Relaxed surfaces of Al2PON3 (P21/m)

Miller indices refer to the conventional cell with roughly a = 7.8 Å, b = 2.9 Å, c = 7.7 Å, beta = 119.5°. A slab's termination, or an adsorbate's site, needn't be the most stable one. Unless it was free, the lattice is the bulk crystal's, which may come from another functional.

A (001) slab (8 Al, 12 N, 4 O and 4 P atoms), relaxed in r2SCAN:
28
Lattice="2.9189 0 0 0 8.0125 0 0 0 26.6463" pbc="T T F"
O 0.73 5.305 6.917
Al 2.189 5.312 7.731
N 0.73 1.078 8.753
Al 2.189 2.091 8.956
N 2.189 3.898 9.029
N 2.189 6.829 8.978
P 0.73 7.607 9.414
P 2.189 4.007 10.603
N 0.73 7.775 11.044
N 2.189 2.428 11.093
N 0.73 4.723 11.233
Al 0.73 1.475 11.662
Al 0.73 6.348 12.148
O 2.189 6.347 13.185
O 0.73 1.341 13.462
Al 2.189 1.341 14.499
Al 2.189 6.214 14.984
N 2.189 2.965 15.413
N 0.73 5.26 15.554
N 2.189 7.926 15.602
P 0.73 3.682 16.044
P 2.189 0.081 17.232
N 0.73 3.79 17.617
N 0.73 0.859 17.668
Al 0.73 5.597 17.69
N 2.189 6.61 17.894
Al 0.73 2.377 18.916
O 2.189 2.383 19.729
